Relaxed point defects in Ga4SiO8 (C2/m)

Each is one defect in a periodic cell, named by the atoms that it adds and removes. Nearby atoms may have rearranged, and its site needn't be the most stable one. Unless it was free, the lattice is the bulk crystal's, which may come from another functional.

One interstitial F atom (FGa24O48Si6, atomic moments summing to 0.9 μB), loosely relaxed in r2SCAN:
79
Lattice="-6.1473 7.3555 0.0017 5.4975 2.9422 -7.5138 -6.7971 0 -7.5104" pbc="T T T"
Si -1.304 2.944 -15.011
O -2.337 4.413 -14.492
O -0.58 2.934 -13.449
Ga -3.336 4.395 -12.952
Ga -3.32 7.344 -12.933
O -4.376 5.874 -12.787
O -4.386 8.807 -12.807
Ga -0.125 4.394 -12.301
Ga -6.271 5.877 -12.34
Ga -6.268 8.828 -12.303
O -2.054 7.346 -11.553
O -2.067 4.412 -11.538
O -8.21 8.818 -11.534
O -6.068 4.421 -10.972
O -6.073 7.337 -10.972
O 0.118 2.934 -10.924
Ga -1.836 2.94 -10.196
Ga -1.856 5.887 -10.192
Ga -7.998 7.348 -10.191
O -3.745 8.775 -9.879
O -9.895 7.352 -9.752
O -3.733 2.936 -9.694
O -3.75 5.881 -9.733
Ga -4.796 1.471 -9.59
Ga -4.794 4.404 -9.595
Ga -4.817 7.348 -9.584
Ga 1.499 2.946 -9.512
O -7.532 2.935 -9.044
O -1.426 4.411 -9.031
O -7.561 5.881 -9.039
O -1.403 7.352 -9.041
O -7.576 8.821 -9.027
O 0.253 2.932 -8.086
O -5.745 1.454 -8.011
O -5.749 4.411 -8.015
O 0.371 5.883 -8.009
O -5.779 7.344 -8.011
F 2.272 3.009 -7.685
Si -6.794 2.929 -7.493
Si -0.743 4.466 -7.47
Si -6.804 5.851 -7.504
Si -0.654 7.378 -7.497
Si -6.89 8.758 -7.466
O -1.75 2.939 -6.973
O -7.853 4.396 -6.987
O -1.739 5.88 -6.973
O -7.883 7.347 -6.967
O -1.697 8.822 -6.98
O 0.08 1.478 -5.976
O -6.053 2.928 -5.95
O 0.08 4.399 -5.976
O -6.071 5.878 -5.957
O 0.071 7.35 -5.947
Ga -2.688 2.932 -5.385
Ga -2.691 5.887 -5.392
Ga -8.84 7.34 -5.382
Ga -2.681 8.838 -5.428
O -3.738 1.46 -5.285
O -3.734 7.363 -5.281
O -3.731 4.41 -5.239
O 2.445 2.938 -5.066
Ga 0.521 2.941 -4.818
Ga -5.632 4.402 -4.822
Ga -5.626 7.353 -4.828
O -1.394 2.951 -4.035
O -1.421 5.873 -4.026
O -7.545 7.35 -4.038
O 0.732 1.461 -3.464
O -5.425 2.944 -3.454
O -5.404 5.879 -3.465
Ga -1.181 1.473 -2.671
Ga -1.201 4.407 -2.66
Ga -7.332 5.875 -2.673
O -3.095 1.523 -2.402
O -3.1 4.409 -2.206
Ga -4.167 2.943 -2.069
Ga -4.15 5.883 -2.071
O -6.894 7.349 -1.54
O -5.099 5.885 -0.494

One interstitial Zn atom (Ga24O48Si6Zn, charge +2), loosely relaxed in r2SCAN:
79
Lattice="-6.1473 7.3555 0.0017 5.4975 2.9422 -7.5138 -6.7971 0 -7.5104" pbc="T T T"
Si -1.293 2.953 -15
O -2.496 4.31 -14.515
O -0.581 2.942 -13.469
Ga -3.28 7.365 -12.937
Ga -3.283 4.449 -12.835
O -4.356 5.906 -12.789
O -4.344 8.835 -12.769
Ga -6.239 8.821 -12.361
Ga -6.244 5.898 -12.309
O -2.055 4.402 -11.48
O -2.055 7.357 -11.515
O -8.184 8.827 -11.462
O 0.075 2.951 -11.074
O -6.006 4.398 -10.974
O -5.989 7.375 -10.984
Ga -1.811 5.878 -10.164
Ga -1.841 2.94 -10.136
Ga -7.952 7.359 -10.141
Ga 1.272 2.948 -9.767
O -3.718 2.938 -9.697
O -3.703 5.878 -9.707
Ga -4.771 4.42 -9.564
O -9.852 7.367 -9.644
Ga -4.756 7.353 -9.563
O -3.713 8.88 -9.572
Ga -4.783 1.472 -9.534
O -1.226 4.389 -9.062
O -7.469 5.887 -9.056
O -7.379 8.847 -9.051
O -7.559 2.943 -9.049
O -1.403 7.353 -9.028
O -5.799 1.485 -7.987
O 0.655 2.935 -7.989
O -5.726 4.393 -7.991
O 0.453 5.926 -7.996
O -5.689 7.325 -7.974
Zn 2.709 2.847 -7.618
Si -6.797 3.006 -7.53
Si -0.608 4.438 -7.472
Si -6.768 5.884 -7.49
Si -0.606 7.301 -7.533
Si -6.738 8.772 -7.472
O -1.587 2.936 -7.014
O -7.854 4.444 -7.015
O -1.679 5.835 -7.006
O -7.816 7.373 -7
O -1.855 8.942 -6.993
O 0.152 4.424 -5.951
O 0.152 1.463 -5.941
O -6.183 2.927 -5.937
O -6.065 5.875 -5.926
O -0.021 7.38 -5.937
Ga -2.621 2.943 -5.468
O 2.443 2.933 -5.431
Ga -2.631 5.861 -5.419
Ga -8.789 7.362 -5.441
O -3.697 1.483 -5.301
O -3.704 4.394 -5.324
Ga -2.612 8.79 -5.294
O -3.678 7.334 -5.234
Ga -5.596 1.483 -4.864
Ga 0.538 2.944 -4.797
Ga -5.587 4.405 -4.818
Ga -5.575 7.342 -4.805
O -1.396 2.942 -4.038
O -1.378 5.886 -4.016
O -7.553 7.361 -4.018
O -5.365 2.936 -3.48
O 0.784 1.471 -3.448
O -5.378 5.887 -3.44
Ga -1.174 1.48 -2.697
Ga -1.185 4.426 -2.669
Ga -7.305 5.874 -2.693
O -3.075 4.425 -2.229
O -3.076 1.434 -2.118
Ga -4.112 2.949 -2.079
Ga -4.12 5.894 -2.041
O -6.939 7.356 -1.515
O -5.14 5.881 -0.481

One interstitial Zn atom (Ga24O48Si6Zn), loosely relaxed in r2SCAN:
79
Lattice="-6.1473 7.3555 0.0017 5.4975 2.9422 -7.5138 -6.7971 0 -7.5104" pbc="T T T"
O -0.624 2.987 -13.533
Ga -3.367 4.123 -13.077
Ga -3.304 7.251 -12.926
O -4.292 5.73 -12.795
O -4.347 8.761 -12.815
Ga -6.264 8.815 -12.459
Ga -6.176 5.84 -12.346
O -4.43 2.771 -11.894
O -2.052 4.393 -11.594
O -8.115 8.834 -11.585
O -2.075 7.355 -11.501
O 0.141 2.929 -11.119
O -5.96 7.356 -11.019
O -6.092 4.47 -10.893
Ga -1.834 2.949 -10.224
Ga -1.801 5.843 -10.227
Ga -7.923 7.39 -10.227
Ga -4.692 1.653 -9.861
O -9.82 7.494 -9.886
Ga 1.263 2.979 -9.714
O -3.672 5.932 -9.687
Ga -4.742 4.46 -9.59
Ga -4.774 7.377 -9.575
O -3.704 8.891 -9.498
O -3.595 3.052 -9.428
O -7.586 3.022 -9.063
O -1.212 4.363 -9.112
O -1.217 7.302 -9.059
O -7.402 8.841 -9.096
O -7.589 5.951 -9.035
O -5.619 1.691 -8.173
O 0.52 2.889 -8.007
O -5.764 4.517 -8.037
O 0.413 5.79 -7.959
O -5.722 7.339 -7.993
Si -6.472 0.345 -7.638
Zn 3.003 2.497 -7.573
Si -6.775 3.09 -7.527
Si -0.574 4.297 -7.493
Si -6.805 5.922 -7.501
Si -6.771 8.788 -7.492
Si -0.819 7.063 -7.418
O -7.661 1.668 -7.018
O -1.631 2.892 -7.014
O -7.841 4.464 -6.981
O -1.706 5.634 -6.973
O -7.84 7.397 -6.979
O -1.948 8.199 -6.918
O -5.956 3.03 -5.992
O 0.172 7.295 -6.043
O 0.132 1.47 -5.936
O 0.188 4.328 -5.936
O -6.097 5.91 -5.926
Ga -2.674 2.935 -5.474
Ga -2.676 5.916 -5.401
Ga -8.828 7.321 -5.416
O -3.721 1.457 -5.325
O -3.692 4.422 -5.257
Ga -2.739 8.862 -5.337
O -3.766 7.332 -5.118
Ga -5.646 1.517 -4.873
Ga -5.577 4.446 -4.818
Ga -5.655 7.356 -4.788
Ga 0.478 2.912 -4.707
O -1.357 5.912 -4.07
O -1.449 2.96 -4.038
O -7.646 7.327 -3.952
O -5.38 2.952 -3.492
O 0.55 1.372 -3.353
O -5.431 5.898 -3.432
Ga -1.216 4.479 -2.668
Ga -1.273 1.512 -2.63
Ga -7.265 5.863 -2.641
O -3.151 1.508 -2.187
O -3.13 4.49 -2.217
Ga -4.084 6.039 -2.103
Ga -4.187 3.018 -2.045
O -7.062 7.379 -1.339
O -4.971 6.328 -0.575

One interstitial C atom (CGa24O48Si6, charge +2), loosely relaxed in r2SCAN:
79
Lattice="-6.1473 7.3555 0.0017 5.4975 2.9422 -7.5138 -6.7971 0 -7.5104" pbc="T T T"
O -2.204 4.452 -14.547
O -6.578 7.349 -13.455
O -0.772 2.81 -13.424
Ga -3.232 4.024 -12.968
C -8.355 9.611 -12.981
Ga -3.284 7.162 -12.848
O -4.231 8.752 -12.802
O -4.262 5.646 -12.74
Ga -6.156 5.835 -12.348
Ga -6.034 8.755 -12.28
Ga -0.083 4.465 -12.228
O -8.074 8.956 -11.802
O -1.969 4.476 -11.497
O -2.014 7.351 -11.483
O 0.182 2.939 -10.998
O -6.036 4.405 -10.974
O -5.974 7.356 -10.943
Ga -1.802 3.011 -10.198
Ga -1.833 5.93 -10.125
Ga -7.917 7.303 -10.114
O -3.71 2.993 -9.896
Ga -4.709 1.501 -9.706
O -9.807 7.374 -9.746
O -3.655 8.922 -9.68
Ga 1.38 3.01 -9.559
Ga -4.792 4.441 -9.555
O -3.741 5.922 -9.641
Ga -4.717 7.436 -9.572
O -7.435 2.951 -9.053
O -7.454 8.834 -9.119
O -1.427 4.458 -9.009
O -7.256 5.896 -9.012
O -1.402 7.429 -8.934
O -5.563 1.461 -8.03
O 0.367 3.066 -7.998
O 0.395 5.895 -7.976
O -5.7 4.34 -7.937
O -5.286 7.94 -7.869
Si -6.631 0.184 -7.638
Si -0.633 1.584 -7.51
Si -6.728 2.922 -7.48
Si -0.691 4.455 -7.478
Si -6.914 5.677 -7.376
Si -0.613 7.278 -7.427
O -7.759 7.26 -7.068
O -1.768 2.92 -7.038
O -7.871 4.322 -6.953
O -1.728 5.974 -6.945
Ga -3.898 8.678 -6.641
O -1.859 8.785 -6.621
O -0.084 1.474 -5.883
O -5.981 2.929 -5.915
O -0.123 4.453 -5.884
O -6.063 5.859 -5.945
O 2.061 2.923 -5.776
Ga -8.723 7.335 -5.463
Ga -2.682 2.944 -5.429
O -3.707 1.413 -5.311
Ga -2.642 6.013 -5.336
O -3.847 7.385 -5.338
O -3.64 4.473 -5.198
Ga 0.436 2.968 -4.802
Ga -5.522 4.411 -4.781
Ga -5.674 7.339 -4.746
O -1.459 2.958 -3.985
O -7.543 7.349 -4.004
O -1.378 5.954 -3.943
O 0.734 1.481 -3.46
O -5.319 2.989 -3.391
O -5.367 5.89 -3.41
Ga -1.196 1.502 -2.658
Ga -1.145 4.415 -2.657
Ga -7.29 5.899 -2.655
O -3.054 1.521 -2.155
Ga -4.072 3.004 -1.997
O -3.009 4.483 -2.05
Ga -4.109 5.927 -2.012
O -6.879 7.38 -1.515
O -5.127 5.994 -0.444

One interstitial C atom (CGa24O48Si6, charge +4), loosely relaxed in r2SCAN:
79
Lattice="-6.1473 7.3555 0.0017 5.4975 2.9422 -7.5138 -6.7971 0 -7.5104" pbc="T T T"
O -2.374 4.49 -14.521
O -0.672 2.967 -13.437
Ga -3.295 7.334 -12.951
Ga -3.284 4.428 -12.905
O -4.398 5.88 -12.853
O -4.389 8.781 -12.799
Ga -6.261 8.857 -12.355
Ga -0.14 4.413 -12.345
Ga -6.238 5.964 -12.31
O -2.059 4.405 -11.497
O -2.052 7.347 -11.502
O -8.173 8.806 -11.504
O -5.985 4.425 -11.123
O 0.101 2.941 -10.96
O -6.022 7.389 -11.007
Ga -1.791 2.92 -10.195
Ga -1.815 5.886 -10.178
Ga -7.935 7.341 -10.168
Ga 1.573 2.981 -9.846
O -3.673 2.937 -9.733
Ga -4.762 4.399 -9.659
O -3.686 5.868 -9.725
O -9.804 7.378 -9.69
O -3.657 8.792 -9.745
Ga -4.738 1.479 -9.565
Ga -4.738 7.342 -9.615
O -7.495 2.951 -9.102
O -7.419 5.853 -9.098
O -1.31 4.394 -8.987
O -7.299 8.87 -8.961
O -1.183 7.282 -8.929
O -5.745 1.51 -8.017
O 1.146 3.286 -8.027
O -5.689 4.34 -8.048
O 1.137 5.57 -7.991
O -5.659 7.18 -8.006
Si -6.822 0.197 -7.513
Si -6.781 2.948 -7.517
C 0.88 4.421 -7.533
Si -6.722 5.694 -7.52
Si -0.693 7.848 -7.475
Si -6.783 8.346 -7.491
Si -1.587 4.372 -7.405
O -7.816 4.378 -7.012
O -7.859 7.164 -7.013
O -1.814 8.967 -6.986
O -2.069 2.944 -6.938
O -2.143 5.757 -6.903
O 0.08 4.404 -6.452
O 0.053 1.501 -6.091
O -0.003 7.322 -6.079
O -5.996 5.823 -5.961
O -6.067 2.94 -5.939
Ga -8.824 7.299 -5.432
Ga -2.689 8.847 -5.355
O -3.779 1.372 -5.345
O 2.404 2.975 -5.332
Ga -2.77 2.852 -5.245
Ga -2.805 5.863 -5.207
O -3.748 7.393 -5.175
O -3.748 4.343 -4.916
Ga 0.572 2.878 -4.815
Ga -5.655 4.384 -4.786
Ga -5.624 7.312 -4.83
O -1.276 3.003 -4.141
O -1.324 5.88 -4.074
O -7.491 7.339 -4.11
O 0.795 1.459 -3.49
O -5.448 2.902 -3.402
O -5.405 5.889 -3.399
O -2.978 1.536 -2.701
Ga -1.075 1.489 -2.73
Ga -1.149 4.418 -2.694
Ga -7.27 5.899 -2.68
Ga -3.987 2.982 -2.292
O -3.025 4.487 -2.159
Ga -4.108 5.934 -2.047
O -6.932 7.401 -1.542
O -5.095 6.1 -0.472

One interstitial C atom (CGa24O48Si6), loosely relaxed in r2SCAN:
79
Lattice="-6.1473 7.3555 0.0017 5.4975 2.9422 -7.5138 -6.7971 0 -7.5104" pbc="T T T"
O -2.934 4.908 -14.592
O -0.702 2.897 -13.5
Ga -3.312 7.375 -12.987
O -4.373 8.83 -12.814
Ga -3.471 4.465 -12.66
O -4.413 5.972 -12.649
Ga -0.121 4.347 -12.351
Ga -6.311 5.894 -12.292
Ga -6.257 8.838 -12.294
O -2.071 7.343 -11.571
O -2.097 4.433 -11.511
O -8.245 8.773 -11.516
O 0.031 2.94 -11.071
O -6.014 4.406 -10.986
O -6.075 7.371 -10.952
Ga -1.703 2.918 -10.19
Ga -1.844 5.859 -10.167
Ga -8.031 7.366 -10.155
O -3.728 2.934 -9.741
O -3.747 5.943 -9.721
O -9.932 7.348 -9.677
Ga -4.748 4.434 -9.586
Ga -4.794 7.462 -9.605
O -3.636 8.857 -9.565
Ga -4.825 1.49 -9.516
O -7.501 2.968 -9.101
O -7.523 5.893 -9.068
O -1.272 7.296 -9.106
O -1.381 4.391 -9.043
O -7.55 8.817 -9.021
Ga 2.224 2.994 -8.496
O -5.887 1.498 -7.977
O 0.443 2.927 -8.001
O -5.71 4.423 -8.017
O 0.457 5.797 -8.026
O -5.738 7.377 -8.015
Si -6.753 3.07 -7.559
Si -0.605 4.366 -7.513
Si -6.812 5.948 -7.502
Si -0.627 7.226 -7.503
Si -6.776 8.819 -7.502
Si -0.676 10.053 -7.527
C 3.824 3.636 -7.415
O -1.657 2.928 -7
O -7.838 4.492 -7.035
O -1.668 5.82 -6.999
O -7.844 7.354 -6.98
O -1.715 8.571 -7.04
O 0.111 1.461 -5.953
O -6.185 2.905 -5.961
O -6.037 5.875 -5.976
O 0.115 7.326 -5.952
O 0.131 4.404 -5.949
Ga -2.666 2.924 -5.466
Ga -2.671 5.854 -5.454
O -3.741 1.47 -5.381
Ga -8.826 7.358 -5.405
Ga -2.612 8.774 -5.425
O 2.455 2.899 -5.31
O -3.729 4.385 -5.337
O -3.708 7.33 -5.288
Ga -5.621 4.379 -4.857
Ga 0.533 2.933 -4.82
Ga -5.591 7.334 -4.838
O -1.408 2.948 -4.07
O -7.528 7.338 -4.07
O -1.439 5.867 -4.027
O 0.764 1.47 -3.473
O -5.398 2.91 -3.528
O -5.383 5.852 -3.507
Ga -1.155 1.483 -2.769
Ga -1.226 4.422 -2.679
Ga -7.331 5.818 -2.741
O -3.019 1.413 -2.258
O -3.12 4.349 -2.253
Ga -4.154 2.821 -2.147
Ga -4.149 5.837 -2.104
O -6.782 7.302 -1.655
O -5.071 5.822 -0.502

One interstitial C atom (CGa24O48Si6, charge -2), loosely relaxed in r2SCAN:
79
Lattice="-6.1473 7.3555 0.0017 5.4975 2.9422 -7.5138 -6.7971 0 -7.5104" pbc="T T T"
O -2.46 4.424 -14.492
O -0.635 2.948 -13.504
Ga -3.35 4.415 -12.888
Ga -3.315 7.409 -12.94
O -4.364 8.892 -12.863
O -4.336 5.929 -12.738
Ga -0.141 4.408 -12.373
Ga -6.273 8.848 -12.368
Ga -6.231 5.91 -12.319
O -2.052 7.362 -11.561
O -8.168 8.791 -11.56
O -2.038 4.44 -11.549
O 0.108 2.956 -11.05
O -6.021 4.47 -10.964
O -6.027 7.368 -11.015
Ga -1.835 5.872 -10.181
Ga -8.002 7.379 -10.175
Ga -1.867 2.945 -10.129
O -3.711 5.921 -9.753
O -9.895 7.329 -9.766
O -3.769 8.818 -9.835
Ga -4.825 1.483 -9.654
Ga 1.353 2.95 -9.664
Ga -4.751 4.391 -9.568
Ga -4.803 7.346 -9.613
C -3.641 2.901 -9.335
O -7.608 2.952 -9.051
O -1.143 4.448 -9.092
O -7.587 5.899 -9.063
O -1.398 7.356 -9.065
O -7.292 8.815 -9.095
O -5.936 1.396 -8.104
O -3.671 2.43 -7.981
O 0.58 2.952 -8.012
O -5.817 4.457 -8.026
O 0.498 5.981 -8.038
O -5.681 7.27 -8.004
Si 5.407 2.961 -7.551
Si -6.87 2.923 -7.534
Si -0.49 4.429 -7.511
Si -6.784 5.872 -7.546
Si -0.621 7.365 -7.533
Si -6.686 8.841 -7.505
O -1.441 3.001 -6.955
O -7.897 4.408 -7.005
O -1.627 5.839 -7.008
O -7.812 7.453 -7.017
O -1.748 8.811 -7.005
Ga -3.196 2.949 -6.358
O 0.241 1.455 -6
O -6.058 2.931 -6.019
O 0.286 4.462 -5.993
O -6.133 5.884 -5.954
O 0.1 7.373 -5.981
Ga -8.805 7.449 -5.465
O -3.761 4.415 -5.426
Ga -2.61 5.815 -5.442
Ga -2.666 8.801 -5.402
O -3.743 1.534 -5.314
O -3.678 7.293 -5.284
O 2.449 2.919 -5.11
Ga -5.636 4.415 -4.858
Ga 0.442 2.953 -4.808
Ga -5.595 7.337 -4.846
O -1.377 5.891 -4.061
O -7.575 7.347 -4.075
O -1.342 2.968 -4.049
O 0.698 1.387 -3.502
O -5.409 2.977 -3.528
O -5.408 5.873 -3.486
Ga -1.216 1.509 -2.764
Ga -1.18 4.394 -2.74
Ga -7.364 5.886 -2.704
O -3.113 1.488 -2.313
O -3.095 4.436 -2.3
Ga -4.14 2.965 -2.165
Ga -4.153 5.889 -2.09
O -7.036 7.345 -1.56
O -5.147 5.907 -0.54

One interstitial C atom (CGa24O48Si6, charge -1, atomic moments summing to 0.7 μB), loosely relaxed in r2SCAN:
79
Lattice="-6.1473 7.3555 0.0017 5.4975 2.9422 -7.5138 -6.7971 0 -7.5104" pbc="T T T"
O -2.841 5.107 -14.631
O -0.618 2.888 -13.538
Ga -3.321 7.303 -12.996
Ga -3.447 4.349 -12.792
O -4.357 8.783 -12.79
O -4.392 5.885 -12.626
Ga -0.129 4.345 -12.363
Ga -6.285 5.887 -12.299
Ga -6.252 8.836 -12.308
O -2.074 7.327 -11.575
O -2.108 4.414 -11.546
O -8.238 8.775 -11.537
O 0.029 2.934 -11.078
O -6.058 4.425 -10.976
O -6.062 7.371 -10.954
Ga -1.72 2.926 -10.203
Ga -1.862 5.85 -10.199
Ga -8.036 7.374 -10.167
O -3.735 2.95 -9.694
O -3.755 5.961 -9.713
O -9.948 7.35 -9.698
Ga -4.768 4.452 -9.602
Ga -4.786 7.498 -9.601
Ga -4.838 1.499 -9.524
O -3.617 8.885 -9.499
O -7.462 2.986 -9.16
O -1.389 4.399 -9.053
O -7.558 5.908 -9.071
O -1.282 7.283 -9.112
O -7.57 8.823 -9.027
Ga 2.292 3.046 -8.396
O -5.892 1.512 -7.987
O 0.456 2.932 -8.005
O -5.74 4.447 -8.03
O 0.46 5.797 -8.032
O -5.755 7.389 -8.024
Si -6.805 3.059 -7.564
Si -0.599 4.366 -7.525
Si -6.816 5.943 -7.51
Si -0.615 7.251 -7.516
Si -6.778 8.83 -7.513
Si -0.706 10.104 -7.54
C 3.83 3.715 -7.213
O -1.661 2.935 -7.005
O -7.837 4.533 -7.03
O -1.653 5.828 -7.006
O -7.844 7.363 -6.981
O -1.72 8.608 -7.033
O 0.102 1.462 -5.958
O -6.145 2.923 -5.98
O 0.133 4.396 -5.953
O -6.025 5.888 -5.985
O 0.125 7.319 -5.958
Ga -2.672 2.908 -5.476
Ga -2.666 5.851 -5.468
O -3.735 1.449 -5.384
O -3.72 4.38 -5.358
Ga -8.83 7.324 -5.404
Ga -2.642 8.781 -5.426
O -3.714 7.317 -5.321
O 2.387 2.824 -5.048
Ga -5.615 4.381 -4.87
Ga 0.488 2.923 -4.793
Ga -5.595 7.335 -4.835
O -1.428 2.937 -4.076
O -7.537 7.32 -4.068
O -1.446 5.879 -4.039
O 0.738 1.439 -3.46
O -5.391 2.905 -3.536
O -5.365 5.832 -3.529
Ga -1.15 1.456 -2.732
Ga -1.231 4.431 -2.693
Ga -7.331 5.81 -2.74
O -3.124 4.344 -2.263
O -3.006 1.402 -2.236
Ga -4.15 2.804 -2.154
Ga -4.163 5.832 -2.101
O -6.731 7.253 -1.68
O -5.077 5.794 -0.502

One interstitial C atom (CGa24O48Si6, charge +1, atomic moments summing to 0.7 μB), loosely relaxed in r2SCAN:
79
Lattice="-6.1473 7.3555 0.0017 5.4975 2.9422 -7.5138 -6.7971 0 -7.5104" pbc="T T T"
O -2.19 4.488 -14.524
O -6.547 7.345 -13.458
O -0.64 2.89 -13.405
C -2.141 2.31 -12.969
Ga -3.197 4.076 -12.923
Ga -3.241 7.206 -12.882
O -4.23 8.76 -12.795
O -4.236 5.697 -12.734
Ga -6.139 5.83 -12.352
Ga -6.016 8.754 -12.255
Ga -0.077 4.475 -12.244
O -8.037 8.985 -11.798
O -1.949 4.496 -11.477
O -1.998 7.353 -11.479
O 0.188 2.942 -10.973
O -6.057 4.426 -10.959
O -5.996 7.331 -10.942
Ga -1.789 3.005 -10.203
Ga -7.933 7.292 -10.156
Ga -1.812 5.932 -10.118
O -3.704 2.984 -9.885
O -9.835 7.365 -9.831
O -3.721 8.838 -9.789
Ga -4.715 1.496 -9.706
O -3.705 5.896 -9.664
Ga -4.778 4.431 -9.584
Ga 1.39 2.954 -9.533
Ga -4.748 7.364 -9.528
O -7.433 2.961 -9.05
O -7.561 8.832 -9.133
O -1.382 4.439 -9.007
O -7.515 5.864 -9.012
O -1.38 7.423 -8.924
O -5.561 1.444 -8.047
O 0.353 2.919 -8.004
O -5.698 4.445 -7.982
O 0.431 5.873 -7.979
O -5.778 7.376 -8.005
Si -6.629 0.177 -7.605
Si -0.74 1.464 -7.519
Si -6.765 3.011 -7.465
Si -0.694 4.402 -7.464
Si -6.794 5.876 -7.469
Si -0.546 7.26 -7.441
O -1.767 2.916 -7.012
O -7.814 4.386 -6.963
O -7.896 7.37 -7.024
O -1.683 5.95 -6.947
Ga -3.801 8.812 -6.633
O -1.706 8.9 -6.6
O 0.034 1.449 -5.967
O -5.945 2.964 -5.941
O -0.053 4.422 -5.912
O -6.119 5.899 -5.905
O 2.143 2.934 -5.509
Ga -2.701 2.979 -5.414
Ga -2.647 6.047 -5.367
Ga -8.755 7.354 -5.395
O -3.805 7.438 -5.328
O -3.704 1.454 -5.247
O -3.659 4.508 -5.219
Ga 0.433 2.951 -4.788
Ga -5.552 4.445 -4.79
Ga -5.633 7.352 -4.759
O -1.451 2.949 -3.996
O -1.372 5.942 -4.002
O -7.543 7.368 -3.977
O 0.709 1.476 -3.448
O -5.325 2.996 -3.402
O -5.382 5.903 -3.404
Ga -1.175 4.419 -2.659
Ga -1.182 1.492 -2.628
Ga -7.305 5.894 -2.64
O -3.052 1.481 -2.126
O -3.048 4.448 -2.118
Ga -4.08 2.964 -2.02
Ga -4.107 5.917 -2.026
O -6.907 7.363 -1.477
O -5.096 5.976 -0.444

One interstitial C atom (CGa24O48Si6, charge +3, atomic moments summing to 0.7 μB), loosely relaxed in r2SCAN:
79
Lattice="-6.1473 7.3555 0.0017 5.4975 2.9422 -7.5138 -6.7971 0 -7.5104" pbc="T T T"
O -2.279 4.431 -14.518
O -6.657 7.381 -13.454
O -0.849 2.779 -13.408
C -8.308 9.505 -13.005
Ga -3.304 4.249 -12.941
Ga -3.275 7.259 -12.848
O -4.321 5.793 -12.727
Ga -6.22 5.87 -12.321
Ga -5.989 8.76 -12.295
Ga -0.086 4.466 -12.226
O -8.207 8.961 -11.805
O -2.028 4.439 -11.516
O -1.996 7.342 -11.499
O 0.138 2.931 -11.038
O -6.004 7.374 -10.961
O -6.036 4.43 -10.932
Ga -1.829 2.999 -10.179
Ga -1.836 5.914 -10.121
Ga -7.929 7.295 -10.087
O -3.7 8.9 -9.936
O -3.708 2.967 -9.788
O -3.732 5.9 -9.656
O -9.806 7.362 -9.684
Ga -4.721 1.481 -9.648
Ga 1.378 2.984 -9.611
Ga -4.702 7.416 -9.609
Ga -4.783 4.425 -9.524
O -7.428 8.837 -9.132
O -7.472 2.934 -9.035
O -1.375 4.436 -9.02
O -7.262 5.901 -8.99
O -1.432 7.409 -8.929
O -5.648 1.413 -8.005
O 0.442 3.052 -8.004
O 0.445 5.893 -7.996
O -5.708 4.321 -7.925
O -5.235 7.949 -7.921
Si -6.724 0.134 -7.64
Si -0.594 1.553 -7.523
Si -6.758 2.905 -7.472
Si -0.643 4.421 -7.473
Si -0.559 7.215 -7.483
Si -6.87 5.66 -7.376
O -7.666 7.344 -7.056
O -1.687 2.893 -7.009
O -7.869 4.336 -6.95
O -1.678 5.917 -6.954
O -1.943 8.897 -6.621
Ga -4.03 8.733 -6.535
O 0.145 1.505 -5.917
O -6.019 2.905 -5.911
O -0.017 4.442 -5.897
O -6.041 5.859 -5.942
O 2.22 2.941 -5.521
Ga -8.706 7.388 -5.493
Ga -2.67 2.956 -5.434
O -9.736 5.878 -5.404
Ga -2.629 6.006 -5.361
O -3.715 1.439 -5.328
O -3.823 7.373 -5.314
O -3.642 4.468 -5.208
Ga -5.526 4.4 -4.788
Ga 0.475 2.998 -4.728
Ga -5.646 7.319 -4.707
O -7.505 7.37 -4.056
O -1.421 2.958 -4.008
O -1.379 5.947 -3.94
O 0.736 1.47 -3.414
O -5.349 2.973 -3.398
O -5.374 5.874 -3.388
Ga -1.196 1.494 -2.674
Ga -7.3 5.882 -2.675
Ga -1.145 4.414 -2.637
O -3.065 1.5 -2.242
O -3.009 4.471 -2.072
Ga -4.056 2.986 -2.041
Ga -4.109 5.913 -1.998
O -6.969 7.356 -1.514
O -5.176 5.961 -0.449
